Relaxed crystal structures

Pd6TlTe2 (I4mm), relaxed in r2SCAN+rVV10:
{"group": "I4mm", "cell": {"a": 4.06, "c": 20.642}, "sites": [["Pd", "2a", 0, 0, 0], ["Pd", "2a", 0, 0, 0.3008], ["Pd", "4b", 0, 0.5, 0.0969], ["Pd", "4b", 0, 0.5, 0.4024], ["Tl", "2a", 0, 0, 0.4986], ["Te", "2a", 0, 0, 0.176], ["Te", "2a", 0, 0, 0.815]]}

TlTe2 (I4/mmm), relaxed in r2SCAN+rVV10:
{"group": "I4/mmm", "cell": {"a": 4.424, "c": 11.165}, "sites": [["Tl", "2a", 0, 0, 0], ["Te", "4d", 0, 0.5, 0.25]]}

K2TlTe6 (I4/mmm), relaxed in r2SCAN+rVV10:
{"group": "I4/mmm", "cell": {"a": 4.465, "c": 33.397}, "sites": [["Tl", "2a", 0, 0, 0], ["K", "4e", 0, 0, 0.3332], ["Te", "8g", 0, 0.5, 0.0829], ["Te", "4d", 0, 0.5, 0.25]]}

K2TlTe6 (Imm2), relaxed in r2SCAN+rVV10:
{"group": "Imm2", "cell": {"a": 12.919, "b": 11.077, "c": 4.696}, "sites": [["Tl", "2a", 0, 0, 0], ["K", "4c", 0.3294, 0, -0.0785], ["Te", "4d", 0, 0.2439, 0.4902], ["Te", "8e", 0.1648, 0.2541, 0.9249]]}

TlTh2Te6 (Immm), relaxed in r2SCAN+rVV10:
{"group": "Immm", "cell": {"a": 4.416, "b": 6.151, "c": 23.107}, "sites": [["Tl", "2a", 0, 0, 0], ["Th", "4j", 0.5, 0, 0.3241], ["Te", "4i", 0, 0, 0.2247], ["Te", "8l", 0, 0.2466, 0.4015]]}

TlCu4Te4 (C2/m), relaxed in r2SCAN+rVV10:
{"group": "C2/m", "cell": {"a": 16.139, "b": 3.85, "c": 7.663, "beta": 103.39}, "sites": [["Tl", "2a", 0, 0, 0], ["Cu", "4i", 0.2476, 0, 0.3725], ["Cu", "4i", 0.2515, 0, 0.8768], ["Te", "4i", 0.6385, 0, 0.326], ["Te", "4i", 0.6396, 0, 0.8161]]}

TlAg4Te4 (C2/m), relaxed in r2SCAN+rVV10:
{"group": "C2/m", "cell": {"a": 17.117, "b": 4.614, "c": 6.415, "beta": 100.74}, "sites": [["Tl", "2a", 0, 0, 0], ["Ag", "4i", 0.2218, 0, 0.3579], ["Ag", "4i", 0.2236, 0, 0.8646], ["Te", "4i", 0.6241, 0, 0.3184], ["Te", "4i", 0.6238, 0, 0.8066]]}

Tl3Ag2Te6 (I4/mmm), relaxed in r2SCAN+rVV10:
{"group": "I4/mmm", "cell": {"a": 4.384, "c": 35.835}, "sites": [["Tl", "2a", 0, 0, 0], ["Tl", "4e", 0, 0, 0.339], ["Ag", "4d", 0, 0.5, 0.25], ["Te", "8g", 0, 0.5, 0.0784], ["Te", "4e", 0, 0, 0.1982]]}

Tl3Cu2Te6 (I4/mmm), relaxed in r2SCAN+rVV10:
{"group": "I4/mmm", "cell": {"a": 4.35, "c": 35.097}, "sites": [["Tl", "2a", 0, 0, 0], ["Tl", "4e", 0, 0, 0.3379], ["Cu", "4d", 0, 0.5, 0.25], ["Te", "8g", 0, 0.5, 0.0801], ["Te", "4e", 0, 0, 0.2068]]}

Tl3Ag2Te6 (I4/mmm), relaxed in PBEsol:
{"group": "I4/mmm", "cell": {"a": 4.351, "c": 35.307}, "sites": [["Tl", "2a", 0, 0, 0], ["Tl", "4e", 0, 0, 0.3395], ["Ag", "4d", 0, 0.5, 0.25], ["Te", "8g", 0, 0.5, 0.0785], ["Te", "4e", 0, 0, 0.1981]]}

Rb2Pd3Tl4 (R-3m), relaxed in PBEsol:
{"group": "R-3m", "cell": {"a": 5.966, "c": 22.807}, "sites": [["Pd", "9e", 0.5, 0, 0], ["Tl", "6c", 0, 0, 0.2359], ["Tl", "6c", 0, 0, 0.4324], ["Rb", "6c", 0, 0, 0.0789]]}
